Relaxed surfaces of MgZn2S3 (Cmc21)

Miller indices refer to the conventional cell with roughly a = 11.7 Å, b = 6.8 Å, c = 6.4 Å. A slab's termination, or an adsorbate's site, needn't be the most stable one. Unless it was free, the lattice is the bulk crystal's, which may come from another functional.

A (100) slab with H added as an adsorbate (1 H, 4 Mg, 12 S and 8 Zn atoms, net moment 1 μB), relaxed in RPBE with the first 16 atoms held:
25
Lattice="6.4438 0 0 0 6.8621 0 0 0 24.3478" pbc="T T F"
S 4.058 2.251 5.822
S 0.836 4.612 5.822
Zn 6.221 2.676 6.39
Zn 2.999 4.186 6.39
Mg 3.286 1.15 7.879
Mg 0.064 5.712 7.879
S 0.78 1.233 7.96
S 4.002 5.629 7.96
Zn 0.048 2.303 9.989
S 4.09 2.308 9.967
S 0.868 4.554 9.967
Zn 3.27 4.559 9.989
S 0.868 1.123 11.881
Zn 3.27 1.128 11.858
Zn 0.048 5.734 11.858
S 4.09 5.739 11.881
S 3.993 2.193 13.892
S 0.787 4.635 13.872
Mg 3.28 4.584 13.947
Mg 0.051 2.255 13.974
Zn 6.265 6.057 15.455
Zn 3.089 0.886 15.689
S 0.833 1.141 16.016
S 4.109 5.616 16.053
H 4.07 1.075 17.021

A (100) slab with H added as an adsorbate (1 H, 4 Mg, 12 S and 8 Zn atoms, net moment 1 μB), relaxed in RPBE with the first 16 atoms held:
25
Lattice="6.4438 0 0 0 6.8621 0 0 0 24.3478" pbc="T T F"
S 4.058 2.251 5.822
S 0.836 4.612 5.822
Zn 6.221 2.676 6.39
Zn 2.999 4.186 6.39
Mg 3.286 1.15 7.879
Mg 0.064 5.712 7.879
S 0.78 1.233 7.96
S 4.002 5.629 7.96
Zn 0.048 2.303 9.989
S 4.09 2.308 9.967
S 0.868 4.554 9.967
Zn 3.27 4.559 9.989
S 0.868 1.123 11.881
Zn 3.27 1.128 11.858
Zn 0.048 5.734 11.858
S 4.09 5.739 11.881
S 3.998 2.222 13.886
S 0.738 4.658 13.911
Mg 0.042 2.249 13.972
Mg 3.287 4.614 14.011
H 2.221 6.501 14.084
Zn 2.965 0.639 15.324
Zn 6.198 6.098 15.527
S 0.837 1.172 16.038
S 4.071 5.639 16.13

A (100) slab with H added as an adsorbate (1 H, 4 Mg, 12 S and 8 Zn atoms, net moment 1 μB), relaxed in RPBE with the first 16 atoms held:
25
Lattice="6.4438 0 0 0 6.8621 0 0 0 24.3478" pbc="T T F"
S 4.058 2.251 5.822
S 0.836 4.612 5.822
Zn 6.221 2.676 6.39
Zn 2.999 4.186 6.39
Mg 3.286 1.15 7.879
Mg 0.064 5.712 7.879
S 0.78 1.233 7.96
S 4.002 5.629 7.96
Zn 0.048 2.303 9.989
S 4.09 2.308 9.967
S 0.868 4.554 9.967
Zn 3.27 4.559 9.989
S 0.868 1.123 11.881
Zn 3.27 1.128 11.858
Zn 0.048 5.734 11.858
S 4.09 5.739 11.881
Mg 6.394 2.32 13.844
S 3.954 2.201 13.899
S 0.799 4.647 13.873
Mg 3.316 4.602 14.007
Zn 6.119 5.915 15.439
S 0.869 1.031 15.85
S 4.034 5.604 16.136
Zn 3.589 1.12 16.185
H 0.099 1.549 16.842

A (100) slab with H added as an adsorbate (1 H, 4 Mg, 12 S and 8 Zn atoms, net moment 1 μB), relaxed in RPBE with the first 16 atoms held:
25
Lattice="6.4438 0 0 0 6.8621 0 0 0 24.3478" pbc="T T F"
S 4.058 2.251 5.822
S 0.836 4.612 5.822
Zn 6.221 2.676 6.39
Zn 2.999 4.186 6.39
Mg 3.286 1.15 7.879
Mg 0.064 5.712 7.879
S 0.78 1.233 7.96
S 4.002 5.629 7.96
Zn 0.048 2.303 9.989
S 4.09 2.308 9.967
S 0.868 4.554 9.967
Zn 3.27 4.559 9.989
S 0.868 1.123 11.881
Zn 3.27 1.128 11.858
Zn 0.048 5.734 11.858
S 4.09 5.739 11.881
H 1.903 3.521 12.665
S 4.058 2.126 13.924
Mg 3.284 4.506 13.919
S 0.739 4.725 13.943
Mg 0.114 2.302 13.961
Zn 2.988 0.708 15.466
Zn 6.141 6.192 15.544
S 4.007 5.613 16.029
S 0.848 1.221 16.051

A (100) slab (4 Mg, 12 S and 8 Zn atoms), relaxed in RPBE with the first 16 atoms held:
24
Lattice="6.4438 0 0 0 6.8621 0 0 0 24.3478" pbc="T T F"
S 4.058 2.251 5.822
S 0.836 4.612 5.822
Zn 6.221 2.676 6.39
Zn 2.999 4.186 6.39
Mg 3.286 1.15 7.879
Mg 0.064 5.712 7.879
S 0.78 1.233 7.96
S 4.002 5.629 7.96
Zn 0.048 2.303 9.989
S 4.09 2.308 9.967
S 0.868 4.554 9.967
Zn 3.27 4.559 9.989
S 0.868 1.123 11.881
Zn 3.27 1.128 11.858
Zn 0.048 5.734 11.858
S 4.09 5.739 11.881
S 4.001 2.198 13.887
S 0.779 4.664 13.888
Mg 0.062 2.282 13.968
Mg 3.284 4.581 13.968
Zn 2.997 0.755 15.456
Zn 6.22 6.108 15.459
S 0.834 1.182 16.026
S 4.056 5.682 16.026
